Relaxed structures from a DFT study of these cases:
- HfCl4 adsorbed on a full inhibitor layer of 1,2,4-triazole (bound by triazole → C2H3N3*; 3.8 per nm²) on bare Ru(0001)
- the reaction HfCl4 → HfCl3* + Cl* at a full inhibitor layer of 1,2,4-triazole (bound by triazole → C2H3N3*; 3.8 per nm²) on bare Ru(0001)
- the reaction [C2H2N3]H* + HfCl4 → [C2H2N3]HfCl3* + HCl at a full inhibitor layer of 1,2,4-triazole (bound by triazole → C2H3N3*; 3.8 per nm²) on bare Ru(0001)
- HfCl4 adsorbed on a full inhibitor layer of 1,2,4-triazole (bound by triazole → C2H3N3*; 3.8 per nm²), less one molecule per cell, on bare Ru(0001)
- the reaction HfCl4 → HfCl3* + Cl* at a full inhibitor layer of 1,2,4-triazole (bound by triazole → C2H3N3*; 3.8 per nm²), less one molecule per cell, on bare Ru(0001)

They can include metastable forms and reference structures, such as a clean host or a free molecule. Learned potentials proposed many of the starting structures, and made any amorphous part.

A slab (C10Cl4H15HfN15Ru100), relaxed in r2SCAN+rVV10 with the first 50 atoms held:
145
Lattice="13.485 0 0 -6.7425 11.6784 0 0 0 25" pbc="T T F"
Ru 0 1.557 6
Ru 2.697 1.557 6
Ru 5.394 1.557 6
Ru 8.091 1.557 6
Ru 10.788 1.557 6
Ru -1.349 3.893 6
Ru 1.348 3.893 6
Ru 4.045 3.893 6
Ru 6.742 3.893 6
Ru 9.439 3.893 6
Ru -2.697 6.229 6
Ru 0 6.229 6
Ru 2.697 6.229 6
Ru 5.394 6.229 6
Ru 8.091 6.229 6
Ru -4.046 8.564 6
Ru -1.349 8.564 6
Ru 1.348 8.564 6
Ru 4.045 8.564 6
Ru 6.742 8.564 6
Ru -5.394 10.9 6
Ru -2.697 10.9 6
Ru 0 10.9 6
Ru 2.697 10.9 6
Ru 5.394 10.9 6
Ru 1.348 0.779 8.126
Ru 4.045 0.779 8.126
Ru 6.742 0.779 8.126
Ru 9.439 0.779 8.126
Ru 12.136 0.779 8.126
Ru 0 3.114 8.126
Ru 2.697 3.114 8.126
Ru 5.394 3.114 8.126
Ru 8.091 3.114 8.126
Ru 10.788 3.114 8.126
Ru -1.349 5.45 8.126
Ru 1.348 5.45 8.126
Ru 4.045 5.45 8.126
Ru 6.742 5.45 8.126
Ru 9.439 5.45 8.126
Ru -2.697 7.786 8.126
Ru 0 7.786 8.126
Ru 2.697 7.786 8.126
Ru 5.394 7.786 8.126
Ru 8.091 7.786 8.126
Ru -4.046 10.121 8.126
Ru -1.349 10.121 8.126
Ru 1.348 10.121 8.126
Ru 4.045 10.121 8.126
Ru 6.742 10.121 8.126
Ru -0.014 1.563 10.241
Ru 2.698 1.566 10.238
Ru 1.336 3.902 10.215
Ru 4.043 3.903 10.238
Ru 6.742 3.896 10.238
Ru 2.705 6.229 10.234
Ru 5.389 6.241 10.239
Ru 6.732 8.544 10.249
Ru 1.339 8.571 10.245
Ru 4.069 8.564 10.227
Ru -5.392 10.912 10.219
Ru -2.696 10.912 10.222
Ru 0.008 10.905 10.243
Ru 5.376 10.914 10.239
Ru 5.42 1.541 10.259
Ru 8.085 1.549 10.286
Ru 10.781 1.551 10.267
Ru -1.346 3.887 10.252
Ru 9.444 3.893 10.256
Ru -2.698 6.233 10.291
Ru -0.008 6.209 10.27
Ru 8.1 6.237 10.262
Ru -4.052 8.568 10.25
Ru -1.371 8.563 10.251
Ru 2.675 10.901 10.268
Ru 6.747 10.166 12.241
Ru 1.393 0.822 12.286
Ru 4.004 0.783 12.264
Ru 0.032 3.117 12.274
Ru 2.653 3.131 12.262
Ru 5.378 3.117 12.264
Ru 10.758 3.074 12.338
Ru 8.104 3.192 12.312
Ru 4.044 5.401 12.321
Ru 9.451 5.425 12.301
Ru 1.35 5.465 12.341
Ru 6.733 5.498 12.283
Ru -0.02 7.742 12.278
Ru -2.724 7.805 12.304
Ru 2.671 7.752 12.256
Ru 8.105 7.814 12.339
Ru -4.09 10.076 12.273
Ru 1.292 10.067 12.344
Ru 4.019 10.088 12.279
Ru -1.387 10.165 12.296
Ru 9.434 0.698 12.361
Ru 6.719 0.84 12.421
Ru 12.161 0.763 12.359
Ru -1.367 5.423 12.38
Ru 5.333 7.805 12.385
N 1.614 7.04 13.795
N -4.513 9.085 14.011
N 5.254 3.083 14.316
N 8.521 4.067 14.28
N 3.911 4.944 14.336
N 6.854 5.633 14.326
N 0.662 9.148 14.302
N 3.86 9.916 14.331
N 7.062 10.438 14.278
N 9.322 0.149 14.382
Cl 2.794 0.954 14.361
N 6.62 1.185 14.368
N 10.551 2.963 14.364
N 5.126 7.938 14.364
N -1.375 10.196 14.367
N 12.41 0.598 14.472
C 0.789 7.794 14.505
C 7.953 9.444 14.724
Hf -0.864 2.937 14.826
H 6.266 6.316 14.819
H 8.624 0.658 14.925
Cl -1.435 5.445 14.858
H 3.289 5.508 14.907
H -2.103 10.637 14.922
H 11.571 0.732 15.05
C 5.949 2.086 14.972
C 9.557 3.497 14.967
C 4.498 3.963 14.973
C 7.703 4.913 14.968
C 4.472 8.847 14.972
C -0.387 9.695 15.011
C 3.108 10.798 14.994
C 6.421 11.29 15.031
H 0.199 7.336 15.301
H 7.727 8.987 15.694
Cl 1.202 3.555 15.918
H 4.359 3.847 16.049
H 5.904 2.118 16.071
H 9.551 3.558 16.061
H 7.832 4.996 16.05
H 4.367 8.838 16.068
H -0.378 9.638 16.101
H 2.931 10.645 16.062
H 6.498 11.246 16.121
Cl 11.818 2.213 17.071

A slab (C10H15N15Ru100), relaxed in r2SCAN+rVV10 with the first 50 atoms held:
140
Lattice="13.485 0 0 -6.7425 11.6784 0 0 0 25" pbc="T T F"
Ru 0 1.557 6
Ru 2.697 1.557 6
Ru 5.394 1.557 6
Ru 8.091 1.557 6
Ru 10.788 1.557 6
Ru -1.349 3.893 6
Ru 1.348 3.893 6
Ru 4.045 3.893 6
Ru 6.742 3.893 6
Ru 9.439 3.893 6
Ru -2.697 6.229 6
Ru 0 6.229 6
Ru 2.697 6.229 6
Ru 5.394 6.229 6
Ru 8.091 6.229 6
Ru -4.046 8.564 6
Ru -1.349 8.564 6
Ru 1.348 8.564 6
Ru 4.045 8.564 6
Ru 6.742 8.564 6
Ru -5.394 10.9 6
Ru -2.697 10.9 6
Ru 0 10.9 6
Ru 2.697 10.9 6
Ru 5.394 10.9 6
Ru 1.348 0.779 8.126
Ru 4.045 0.779 8.126
Ru 6.742 0.779 8.126
Ru 9.439 0.779 8.126
Ru 12.136 0.779 8.126
Ru 0 3.114 8.126
Ru 2.697 3.114 8.126
Ru 5.394 3.114 8.126
Ru 8.091 3.114 8.126
Ru 10.788 3.114 8.126
Ru -1.349 5.45 8.126
Ru 1.348 5.45 8.126
Ru 4.045 5.45 8.126
Ru 6.742 5.45 8.126
Ru 9.439 5.45 8.126
Ru -2.697 7.786 8.126
Ru 0 7.786 8.126
Ru 2.697 7.786 8.126
Ru 5.394 7.786 8.126
Ru 8.091 7.786 8.126
Ru -4.046 10.121 8.126
Ru -1.349 10.121 8.126
Ru 1.348 10.121 8.126
Ru 4.045 10.121 8.126
Ru 6.742 10.121 8.126
Ru -1.353 3.895 10.239
Ru 1.336 3.896 10.247
Ru 4.034 3.905 10.236
Ru 6.749 3.895 10.243
Ru 2.699 6.227 10.231
Ru 5.386 6.235 10.235
Ru 8.098 6.219 10.222
Ru 6.731 8.534 10.24
Ru -4.053 8.554 10.223
Ru 1.34 8.575 10.241
Ru 4.068 8.563 10.228
Ru -5.392 10.909 10.232
Ru -2.7 10.924 10.245
Ru 0.01 10.904 10.247
Ru 5.383 10.913 10.236
Ru 5.416 1.542 10.257
Ru -0.017 1.564 10.251
Ru 2.703 1.571 10.257
Ru 8.087 1.555 10.292
Ru 10.786 1.553 10.261
Ru 9.455 3.878 10.261
Ru -0.009 6.215 10.268
Ru -2.692 6.251 10.273
Ru -1.388 8.569 10.278
Ru 2.674 10.902 10.267
Ru 1.381 0.84 12.266
Ru 4.015 0.81 12.276
Ru 12.191 0.751 12.337
Ru 2.662 3.122 12.272
Ru 5.373 3.123 12.27
Ru 10.824 3.102 12.346
Ru 0.023 3.155 12.284
Ru 8.128 3.18 12.323
Ru -1.38 5.449 12.303
Ru 4.045 5.41 12.322
Ru 9.46 5.393 12.311
Ru 6.755 5.521 12.283
Ru -0.037 7.74 12.29
Ru 2.667 7.753 12.257
Ru 8.082 7.803 12.296
Ru 4.034 10.097 12.275
Ru 6.754 10.126 12.254
Ru -4.061 10.195 12.322
Ru -1.369 10.193 12.323
Ru 9.458 0.719 12.358
Ru 6.726 0.847 12.425
Ru 1.329 5.47 12.366
Ru -2.754 7.821 12.378
Ru 5.334 7.806 12.389
Ru 1.302 10.067 12.35
N 1.59 7.027 13.79
N -4.381 8.725 13.767
N 8.825 4.414 14.207
N 7.363 10.342 14.234
N 12.825 0.595 14.334
N 5.272 3.12 14.329
N 6.949 5.727 14.322
N 0.725 9.166 14.331
N 3.967 10.008 14.327
N 9.494 0.284 14.39
N 6.676 1.24 14.375
N 10.819 3.153 14.35
N 4.001 5.032 14.36
N 5.149 7.977 14.366
C -4.804 9.86 14.389
N -1.278 10.273 14.401
C 0.749 7.796 14.478
H 6.336 6.377 14.827
H 12.52 1.368 14.925
C 9.871 3.776 14.911
C 7.926 5.143 14.924
H 3.52 5.705 14.946
C -6.542 11.436 14.883
H 8.907 0.871 14.975
C 6.023 2.154 14.978
C 4.618 4.071 14.996
C 4.57 8.94 14.969
C -0.287 9.765 15.041
H -1.946 10.784 14.966
C 3.312 10.957 15.001
H 0.103 7.348 15.237
H -4.234 10.254 15.236
H -6.136 11.649 15.877
H 9.801 3.861 16.007
H 8.072 5.238 16.004
H 6.035 2.228 16.077
H 4.606 4.034 16.089
H 4.525 8.973 16.069
H -0.251 9.761 16.132
H 3.234 10.862 16.088
